Relaxed structures from a DFT study of interstitial O in a stack of orthorhombic Hf0.5Zr0.5O2 between TiN(111) electrodes

They can include metastable forms and reference structures, such as a clean host or a free molecule. Learned potentials proposed many of the starting structures, and made any amorphous part.

A periodic cell (Hf36N60O145Ti80Zr36, net moment 1 μB), relaxed in r2SCAN:
357
Lattice="15.1531 0 0 0 10.5307 0 -2.4378 1.1262 24.9902" pbc="T T T"
Ti 11.773 0.088 -0.002
Ti 1.092 2.758 0.038
Ti 10.155 2.771 0.015
Ti 4.075 2.855 0.018
Ti 1.091 8.029 0.036
Ti 4.092 8.121 0.009
Ti 2.659 0.179 0.078
Ti 2.647 5.438 0.067
N 7.174 1.095 1.044
N 10.213 6.302 0.998
N 1.105 1.027 1.139
N 10.248 1.027 1.085
N 4.145 1.09 1.119
N 13.251 1.058 1.093
N 2.591 3.681 1.136
N 5.638 3.73 1.069
N 8.686 3.705 1.057
N 11.721 3.67 1.063
N 14.735 3.672 1.098
N 1.107 6.295 1.137
N 13.234 6.302 1.069
N 4.135 6.351 1.117
N 7.166 6.354 1.06
N 2.595 8.947 1.139
N 8.687 8.947 1.064
N 11.738 8.922 1.093
N 14.748 8.942 1.121
N 5.646 8.99 1.091
Ti 7.175 4.566 2.249
Ti 10.21 4.585 2.241
Ti 8.684 7.195 2.223
Ti 8.681 1.94 2.26
Ti 11.734 1.935 2.273
Ti 14.74 1.922 2.319
Ti 2.613 1.954 2.333
Ti 5.646 1.963 2.265
Ti 13.239 4.544 2.275
Ti 1.109 4.561 2.323
Ti 4.132 4.58 2.315
Ti 2.612 7.215 2.336
Ti 5.654 7.234 2.261
Ti 11.73 7.198 2.262
Ti 14.738 7.18 2.319
Ti 1.098 9.832 2.328
Ti 4.146 9.846 2.313
Ti 7.173 9.839 2.256
Ti 10.209 9.841 2.299
Ti 13.241 9.806 2.293
N 5.655 0.206 3.505
N 8.703 0.186 3.495
N 11.73 0.174 3.528
N 4.129 2.819 3.546
N 7.177 2.827 3.489
N 10.212 2.812 3.505
N 13.23 2.809 3.541
N 11.72 5.438 3.507
N 5.651 5.469 3.502
N 8.7 5.452 3.481
N 4.132 8.079 3.544
N 7.184 8.089 3.491
N 10.214 8.065 3.501
N 13.227 8.066 3.544
N 2.612 0.177 3.565
N 14.739 0.179 3.565
N 1.096 2.811 3.571
N 2.611 5.441 3.566
N 14.737 5.439 3.556
N 1.093 8.074 3.569
Ti 7.198 1.04 4.698
Ti 10.212 1.067 4.75
Ti 5.647 3.7 4.745
Ti 8.704 3.704 4.703
Ti 7.174 6.316 4.708
Ti 10.204 6.339 4.737
Ti 5.65 8.966 4.748
Ti 8.7 8.951 4.711
Ti 13.204 1.035 4.801
Ti 1.11 1.05 4.836
Ti 4.124 1.051 4.777
Ti -0.419 3.696 4.782
Ti 2.63 3.7 4.819
Ti 11.707 3.693 4.779
Ti 1.115 6.317 4.829
Ti 4.126 6.312 4.79
Ti 13.2 6.298 4.787
Ti -0.416 8.961 4.792
Ti 2.628 8.954 4.818
Ti 11.712 8.957 4.793
N 8.697 1.928 5.92
N 5.689 1.962 5.907
N 10.201 4.546 5.931
N 7.183 4.595 5.86
N 5.674 7.222 5.927
N 8.695 7.19 5.92
N 10.199 9.808 5.931
N 7.174 9.87 5.875
N -0.434 1.93 6.002
N 2.639 1.907 6.005
N 11.718 1.96 5.964
N 1.102 4.573 6
N 4.155 4.551 5.986
N 13.182 4.596 5.998
N -0.44 7.196 5.993
N 2.628 7.177 5.989
N 11.712 7.217 5.962
N 1.091 9.836 6.005
N 4.151 9.818 5.958
N 13.177 9.859 6.005
Ti 7.21 2.884 6.985
Ti 5.713 5.447 7.005
Ti 8.68 5.417 7.03
Ti 7.207 8.139 6.985
Ti 8.686 10.674 7.035
Ti 5.661 10.763 7.013
Ti 1.098 2.824 7.14
Ti 4.21 2.803 7.137
Ti 10.215 2.761 7.106
Ti 13.254 2.874 7.101
Ti -0.464 5.431 7.114
Ti 11.632 5.502 7.093
Ti 10.215 8.032 7.109
Ti 1.088 8.088 7.141
Ti 4.199 8.097 7.11
Ti 13.241 8.134 7.096
Ti -0.492 10.696 7.13
Ti 11.625 10.776 7.101
Ti 2.653 5.399 7.161
Ti 2.674 10.637 7.162
O 7.182 1.118 8.143
O 5.819 9.037 8.12
O 5.847 3.709 8.169
O 7.161 6.375 8.155
O 1.222 1.117 8.345
O -0.549 3.536 8.433
O 1.164 6.405 8.361
O -0.572 8.789 8.432
O 4.224 0.931 8.475
O 9.944 1.024 8.468
O 8.726 3.585 8.453
O 9.94 6.284 8.472
O 8.715 8.845 8.46
Zr 2.682 2.277 9.549
Zr 10.489 4.487 9.553
Zr 0.749 4.731 9.575
Zr 2.625 7.557 9.572
Zr 10.487 9.756 9.55
Zr 0.717 9.995 9.574
Zr 13.121 1.715 9.827
Zr 8.105 1.837 9.789
Zr 13.097 7.008 9.824
Zr 8.104 7.107 9.785
Zr 4.83 9.652 9.783
Zr 4.94 4.41 9.851
O 6.682 0.588 10.723
O 6.652 3.165 10.73
O 11.729 3.189 10.706
O 6.667 5.834 10.705
O 6.613 8.437 10.705
O 11.709 8.454 10.708
O 11.717 0.554 10.821
O 11.71 5.822 10.819
O 1.78 0.727 11.001
O 1.377 3.277 10.981
O -0.807 5.547 11.038
O 1.774 5.987 11.031
O 1.314 8.558 11.019
O 9.18 5.765 11.077
O -0.806 10.8 11.081
O 9.188 11.026 11.077
O 4.015 2.901 11.165
O 9.191 3.109 11.182
O 9.165 8.367 11.196
O 3.954 8.161 11.255
O -1.118 2.793 11.444
O 13.993 8.039 11.481
O 4.394 5.424 11.64
O 4.372 10.707 11.59
Hf 5.529 1.791 12.034
Hf 12.91 4.407 12.035
Hf 7.761 4.471 11.979
Hf 5.515 7.079 12.021
Hf 7.739 9.735 11.964
Hf 10.588 1.836 12.063
Hf 10.583 7.101 12.067
Hf 12.899 9.672 12.053
Hf 0.484 1.79 12.203
Hf 2.71 4.445 12.169
Hf 0.471 7.059 12.217
Hf 2.703 9.704 12.157
O 11.905 0.615 13.321
O 6.894 0.655 13.289
O 6.468 3.294 13.269
O 11.526 3.26 13.292
O 6.898 5.93 13.276
O 11.908 5.88 13.313
O 11.514 8.526 13.298
O 6.462 8.562 13.262
O 1.434 3.167 13.472
O 1.774 5.795 13.499
O 1.428 8.43 13.492
O 1.77 11.067 13.489
O 9.53 1.359 13.799
O 8.854 3.996 13.775
O 9.532 6.619 13.803
O 8.847 9.264 13.776
O -0.602 1.279 13.924
O 4.53 1.4 13.92
O 3.783 3.948 13.93
O -1.25 3.97 13.864
O -0.604 6.54 13.935
O 4.538 6.675 13.936
O -1.257 9.239 13.881
O 3.775 9.228 13.942
Zr 7.84 2.235 14.578
Zr 12.902 2.203 14.626
Zr 10.517 4.838 14.601
Zr 5.463 4.866 14.566
Zr 7.839 7.504 14.569
Zr 12.899 7.473 14.627
Zr 5.453 10.124 14.577
Zr 10.504 10.106 14.604
Zr 2.836 2.168 14.73
Zr 2.837 7.437 14.734
Zr 0.399 4.791 14.759
Zr 0.403 10.059 14.755
O 6.869 0.844 15.874
O 11.886 0.847 15.902
O 6.488 3.487 15.852
O 11.528 3.477 15.88
O 6.875 6.104 15.865
O 11.887 6.111 15.893
O 6.484 8.748 15.854
O 11.524 8.744 15.88
O 1.771 0.855 16.012
O 1.436 3.478 16.034
O 1.771 6.123 16.019
O 1.43 8.745 16.043
O 8.877 8.082 16.349
O -1.221 2.803 16.41
O 8.882 2.817 16.353
O 4.448 5.428 16.367
O 9.507 5.429 16.384
O -1.229 8.064 16.419
O 4.447 10.696 16.376
O 9.497 10.703 16.384
O 3.83 2.807 16.456
O -0.616 5.436 16.496
O 3.83 8.077 16.459
O -0.619 10.703 16.493
Hf 5.509 1.894 17.113
Hf 10.521 1.898 17.145
Hf 7.837 4.52 17.134
Hf 5.508 7.156 17.103
Hf 10.523 7.166 17.131
Hf 7.827 9.793 17.134
Hf 2.81 4.54 17.221
Hf 12.866 4.519 17.172
Hf 2.808 9.801 17.224
Hf 12.863 9.785 17.174
Hf 0.424 1.893 17.263
Hf 0.424 7.16 17.269
O 6.508 3.233 18.408
O 11.511 3.266 18.439
O 6.835 5.877 18.432
O 11.864 5.897 18.444
O 6.492 8.503 18.422
O 11.509 8.525 18.435
O 1.75 5.816 18.526
O 1.751 11.086 18.519
O 6.832 11.143 18.452
O 11.857 11.158 18.458
O 1.442 3.19 18.59
O 1.446 8.455 18.594
O 4.445 1.351 18.797
O 4.44 6.616 18.778
O 9.478 1.388 18.886
O -1.26 3.982 18.917
O 3.832 3.961 18.923
O 8.84 3.996 18.928
O 9.479 6.636 18.868
O 3.828 9.232 18.933
O -1.26 9.25 18.917
O 8.84 9.266 18.893
O -0.619 1.35 19.007
O -0.618 6.615 19.013
Zr 7.838 2.225 19.746
Zr 12.869 2.244 19.726
Zr 5.455 4.87 19.669
Zr 10.483 4.893 19.698
Zr 7.842 7.476 19.706
Zr 12.864 7.513 19.721
Zr 5.443 10.147 19.691
Zr 10.469 10.149 19.711
Zr 2.88 2.165 19.777
Zr 0.384 4.813 19.793
Zr 2.895 7.428 19.78
Zr 0.388 10.078 19.788
O 1.699 0.954 21.038
O 6.432 3.55 20.999
O 11.414 3.545 21.06
O 4.199 5.78 21.111
O 1.706 6.217 21.053
O 6.766 6.153 21.097
O 11.881 6.176 21.064
O 6.426 8.79 21.065
O 11.442 8.82 21.055
O 4.181 11.041 21.132
O 6.735 11.431 21.106
O 11.901 11.446 21.091
O 1.409 3.593 21.241
O 1.399 8.856 21.242
O 8.922 8.206 21.332
O -1.263 2.976 21.41
O 3.869 3.094 21.425
O 9.4 5.625 21.377
O -1.255 8.239 21.408
O 3.862 8.343 21.434
O 9.415 10.915 21.365
O 8.845 2.929 21.477
O -0.716 5.524 21.486
O -0.702 10.791 21.487
Hf 7.892 9.805 22.123
Hf 0.284 1.94 22.178
Hf 5.331 2.003 22.217
Hf 7.875 4.621 22.169
Hf 2.848 4.742 22.231
Hf 0.275 7.19 22.19
Hf 5.349 7.232 22.215
Hf 2.828 9.971 22.221
Hf 10.486 2.015 22.267
Hf 12.792 4.642 22.276
Hf 10.469 7.264 22.275
Hf 12.816 9.891 22.257
O 12.203 3.042 23.624
O 4.603 5.692 23.608
O 11.078 5.656 23.587
O 12.223 8.314 23.622
O 10.97 10.952 23.625
O 4.741 11.071 23.644
O 6.35 3.062 23.659
O 1.629 5.758 23.664
O 1.624 11.039 23.651
O 7.77 11.007 23.767
O 0.2 3.06 23.85
O 0.211 8.338 23.851
Ti 10.78 3.935 24.916
Ti 4.728 4.022 24.915
Ti 9.312 6.512 24.914
Ti 6.194 6.587 24.922
Ti 12.339 6.574 24.949
Ti 10.838 9.208 24.932
Ti 4.679 9.293 24.915
Ti 3.209 1.309 24.975
Ti 6.311 1.282 24.987
Ti 12.322 1.302 24.962
Ti 3.223 6.606 24.959
Ti 7.795 9.222 24.986

A periodic cell (Hf36N60O145Ti80Zr36, net moment 1 μB), relaxed in r2SCAN:
357
Lattice="15.1531 0 0 0 10.5307 0 -2.4378 1.1262 24.9902" pbc="T T T"
Ti 8.749 0.14 0.002
Ti 11.776 0.074 0
Ti 1.096 2.741 0.046
Ti 4.08 2.835 0.027
Ti 10.16 2.754 0.016
Ti 1.096 8.012 0.043
Ti 4.098 8.101 0.018
Ti 2.664 0.158 0.083
Ti 2.654 5.416 0.075
N 10.219 6.284 0.999
N 1.112 1.008 1.147
N 10.249 1.008 1.089
N 13.256 1.04 1.097
N 4.151 1.069 1.129
N 7.177 1.075 1.051
N 2.597 3.658 1.146
N 5.644 3.708 1.078
N 8.69 3.685 1.062
N 11.724 3.654 1.069
N 14.74 3.654 1.103
N 1.112 6.276 1.144
N 4.141 6.329 1.126
N 7.171 6.335 1.065
N 13.239 6.285 1.075
N 2.601 8.926 1.149
N 8.691 8.93 1.068
N 11.743 8.905 1.095
N 14.754 8.924 1.128
N 5.652 8.97 1.1
Ti 10.21 4.57 2.249
Ti 8.692 7.179 2.225
Ti 2.62 1.929 2.347
Ti 5.652 1.941 2.28
Ti 8.687 1.921 2.267
Ti 11.736 1.916 2.274
Ti 14.745 1.905 2.327
Ti 1.115 4.541 2.332
Ti 7.179 4.545 2.257
Ti 13.245 4.523 2.28
Ti 4.139 4.558 2.323
Ti 2.616 7.191 2.346
Ti 5.657 7.213 2.269
Ti 11.732 7.179 2.264
Ti 14.745 7.162 2.329
Ti 1.101 9.811 2.334
Ti 4.152 9.825 2.326
Ti 7.18 9.818 2.266
Ti 10.216 9.824 2.304
Ti 13.246 9.786 2.299
N 5.662 0.182 3.522
N 8.704 0.169 3.504
N 7.183 2.803 3.502
N 10.216 2.793 3.508
N 13.233 2.789 3.543
N 5.661 5.441 3.516
N 8.706 5.433 3.485
N 11.724 5.421 3.509
N 10.217 8.05 3.507
N 13.231 8.049 3.55
N 7.19 8.065 3.501
N 11.73 10.687 3.534
N 1.101 2.787 3.582
N 4.138 2.792 3.561
N 2.619 5.417 3.578
N 14.742 5.419 3.564
N 1.103 8.051 3.583
N 4.138 8.057 3.557
N 2.621 10.683 3.577
N 14.745 10.689 3.571
Ti 7.194 1.017 4.724
Ti 8.707 3.671 4.717
Ti 7.197 6.29 4.699
Ti 10.21 6.323 4.745
Ti 8.702 8.941 4.722
Ti 1.122 1.022 4.849
Ti 4.138 1.028 4.806
Ti 13.21 1.015 4.799
Ti 10.208 1.056 4.76
Ti -0.412 3.674 4.795
Ti 2.64 3.677 4.823
Ti 5.653 3.662 4.766
Ti 11.711 3.677 4.783
Ti 1.121 6.281 4.847
Ti 4.132 6.286 4.797
Ti 13.206 6.281 4.789
Ti -0.407 8.938 4.799
Ti 2.643 8.95 4.819
Ti 5.661 8.942 4.764
Ti 11.716 8.935 4.795
N 5.709 1.928 5.942
N 8.7 1.914 5.934
N 10.207 4.526 5.934
N 7.193 4.578 5.881
N 5.691 7.196 5.909
N 8.698 7.173 5.927
N 10.197 9.799 5.942
N 7.192 9.851 5.908
N -0.432 1.905 6.004
N 2.643 1.876 6.024
N 11.719 1.94 5.969
N 1.102 4.545 6.011
N 4.165 4.515 5.991
N 13.18 4.575 6.001
N 2.641 7.138 6.017
N -0.433 7.168 6
N 11.716 7.204 5.967
N 1.104 9.812 6.012
N 4.168 9.784 5.981
N 13.177 9.842 6.009
Ti 7.229 2.858 7.018
Ti 8.697 5.388 7.043
Ti 5.705 5.455 7.012
Ti 7.201 8.111 6.991
Ti 5.671 10.715 7.025
Ti 1.093 2.809 7.137
Ti 4.217 2.759 7.147
Ti 10.216 2.751 7.121
Ti 13.249 2.848 7.096
Ti -0.482 5.408 7.123
Ti 11.633 5.492 7.088
Ti 4.213 8.035 7.131
Ti 10.213 8.022 7.116
Ti 1.093 8.073 7.137
Ti 13.25 8.112 7.095
Ti -0.484 10.672 7.125
Ti 8.699 10.683 7.057
Ti 11.622 10.76 7.11
Ti 2.678 5.311 7.202
Ti 2.685 10.574 7.205
O 5.817 3.704 8.172
O 7.189 6.35 8.158
O 5.814 8.944 8.165
O 1.226 1.11 8.354
O -0.565 3.502 8.444
O 8.705 3.632 8.433
O 9.976 6.273 8.45
O 1.223 6.376 8.353
O -0.563 8.768 8.441
O 4.251 0.946 8.489
O 9.928 1.028 8.493
O 4.231 6.212 8.481
O 8.71 8.828 8.455
Zr 2.658 7.581 9.548
Zr 2.661 2.311 9.552
Zr 10.456 4.495 9.572
Zr 0.695 4.744 9.582
Zr 10.457 9.774 9.578
Zr 0.694 10.01 9.581
Zr 8.074 1.891 9.729
Zr 13.11 1.738 9.82
Zr 4.838 4.505 9.771
Zr 13.11 7.015 9.826
Zr 8.075 7.154 9.791
Zr 4.858 9.765 9.778
O 6.644 0.642 10.618
O 6.623 3.231 10.713
O 11.723 3.206 10.703
O 6.649 5.906 10.723
O 6.634 8.493 10.722
O 11.717 8.473 10.712
O 11.705 0.573 10.824
O 11.707 5.835 10.813
O 1.779 0.74 11.005
O 1.354 3.289 10.984
O 1.774 6.006 11.004
O 1.358 8.555 10.985
O 9.164 0.531 11.08
O 9.188 3.15 11.129
O -0.811 5.567 11.075
O 9.167 5.801 11.059
O -0.809 10.828 11.078
O 4 2.935 11.163
O 4.009 8.198 11.154
O 9.184 8.405 11.181
O 14.022 2.81 11.455
O 14.023 8.081 11.454
O 4.367 5.474 11.615
O 4.388 10.731 11.616
Hf 5.527 1.852 12.006
Hf 10.567 1.859 12.044
Hf 12.897 4.42 12.043
Hf 7.739 4.504 11.955
Hf 5.515 7.112 12.039
Hf 12.894 9.692 12.05
Hf 7.749 9.778 11.953
Hf 10.582 7.121 12.059
Hf 0.475 1.806 12.206
Hf 2.705 4.461 12.154
Hf 0.475 7.073 12.205
Hf 2.711 9.727 12.15
O 6.892 0.693 13.242
O 11.898 0.636 13.316
O 6.463 3.322 13.26
O 11.513 3.278 13.288
O 6.89 5.948 13.281
O 11.902 5.899 13.31
O 11.515 8.543 13.294
O 6.463 8.592 13.268
O 1.43 3.185 13.472
O 1.77 5.816 13.487
O 1.431 8.453 13.47
O 1.774 11.08 13.484
O 8.854 4.012 13.744
O 9.525 1.378 13.793
O 9.525 6.639 13.793
O 8.844 9.287 13.759
O -0.604 1.296 13.928
O 4.535 1.431 13.917
O -1.26 3.988 13.873
O 3.78 3.972 13.92
O -0.603 6.562 13.929
O 4.53 6.694 13.929
O 3.782 9.234 13.917
O -1.259 9.255 13.874
Zr 12.891 2.219 14.622
Zr 7.839 2.262 14.563
Zr 5.457 4.883 14.567
Zr 10.507 4.853 14.594
Zr 7.836 7.525 14.568
Zr 12.897 7.487 14.627
Zr 10.503 10.124 14.597
Zr 5.456 10.153 14.554
Zr 2.836 2.188 14.726
Zr 2.827 7.453 14.729
Zr 0.396 4.808 14.754
Zr 0.399 10.076 14.752
O 6.487 3.506 15.848
O 6.867 0.861 15.852
O 11.881 0.862 15.9
O 11.523 3.492 15.876
O 6.869 6.126 15.866
O 11.882 6.126 15.891
O 6.478 8.771 15.851
O 11.522 8.76 15.877
O 1.767 0.873 16.009
O 1.433 3.495 16.033
O 1.766 6.138 16.013
O 1.43 8.761 16.032
O 8.88 2.835 16.341
O 8.877 8.099 16.341
O -1.228 2.812 16.412
O 4.442 5.444 16.364
O 9.498 5.446 16.375
O -1.231 8.077 16.417
O 3.825 8.092 16.45
O 4.441 10.711 16.358
O 9.493 10.718 16.377
O 3.831 2.825 16.451
O -0.62 5.449 16.492
O -0.62 10.713 16.493
Hf 5.507 1.904 17.103
Hf 10.515 1.911 17.142
Hf 7.833 4.535 17.133
Hf 5.502 7.173 17.101
Hf 10.52 7.178 17.129
Hf 7.825 9.807 17.128
Hf 12.863 4.529 17.169
Hf 2.807 4.553 17.222
Hf 2.808 9.817 17.219
Hf 12.86 9.797 17.174
Hf 0.419 1.906 17.262
Hf 0.419 7.17 17.269
O 6.504 3.242 18.404
O 11.507 3.276 18.437
O 6.83 5.887 18.433
O 11.861 5.907 18.442
O 6.49 8.514 18.42
O 11.506 8.534 18.434
O 6.827 11.153 18.44
O 1.744 5.825 18.524
O 1.748 11.095 18.518
O 11.853 11.168 18.457
O 1.44 3.198 18.59
O 1.444 8.465 18.59
O 4.44 1.356 18.787
O 4.434 6.624 18.776
O 9.473 1.395 18.883
O -1.263 3.991 18.916
O 3.829 3.968 18.924
O 8.838 4.004 18.924
O 9.475 6.642 18.863
O 3.828 9.239 18.926
O -1.263 9.258 18.918
O 8.837 9.275 18.89
O -0.621 1.357 19.009
O -0.62 6.623 19.014
Zr 7.835 2.235 19.743
Zr 12.866 2.252 19.724
Zr 5.453 4.877 19.67
Zr 10.483 4.9 19.697
Zr 7.839 7.483 19.704
Zr 12.861 7.52 19.722
Zr 5.442 10.153 19.685
Zr 10.467 10.155 19.71
Zr 2.878 2.17 19.775
Zr 0.381 4.818 19.795
Zr 2.89 7.435 19.779
Zr 0.386 10.085 19.788
O 1.7 0.957 21.041
O 6.431 3.555 21
O 11.412 3.548 21.06
O 4.199 5.782 21.112
O 1.707 6.22 21.055
O 6.767 6.157 21.098
O 11.881 6.178 21.064
O 6.424 8.793 21.062
O 11.44 8.823 21.056
O 4.182 11.042 21.128
O 6.736 11.434 21.101
O 11.902 11.449 21.09
O 1.408 3.596 21.242
O 1.399 8.858 21.241
O 8.922 8.206 21.332
O -1.263 2.979 21.41
O 3.87 3.094 21.426
O 9.402 5.627 21.377
O -1.255 8.242 21.41
O 3.863 8.345 21.431
O 9.416 10.916 21.366
O 8.846 2.931 21.476
O -0.718 5.526 21.491
O -0.704 10.792 21.491
Hf 7.891 9.804 22.12
Hf 0.281 1.942 22.177
Hf 5.33 1.999 22.218
Hf 7.876 4.624 22.169
Hf 2.851 4.742 22.234
Hf 0.273 7.194 22.188
Hf 5.348 7.232 22.219
Hf 2.833 9.971 22.224
Hf 10.487 2.014 22.269
Hf 12.79 4.642 22.28
Hf 10.469 7.263 22.279
Hf 12.811 9.893 22.263
O 12.205 3.032 23.624
O 11.084 5.646 23.587
O 4.604 5.677 23.609
O 12.228 8.305 23.625
O 10.98 10.941 23.623
O 4.736 11.061 23.644
O 6.349 3.045 23.664
O 1.631 5.742 23.67
O 1.628 11.022 23.659
O 7.771 10.995 23.77
O 0.205 3.043 23.858
O 0.218 8.32 23.86
Ti 10.785 3.917 24.92
Ti 4.73 4.004 24.922
Ti 9.318 6.494 24.918
Ti 6.198 6.565 24.925
Ti 10.846 9.192 24.937
Ti 4.681 9.27 24.92
Ti 3.211 1.287 24.986
Ti 12.328 1.284 24.969
Ti 3.226 6.585 24.967
Ti 12.343 6.557 24.957
Ti 7.797 9.204 24.986
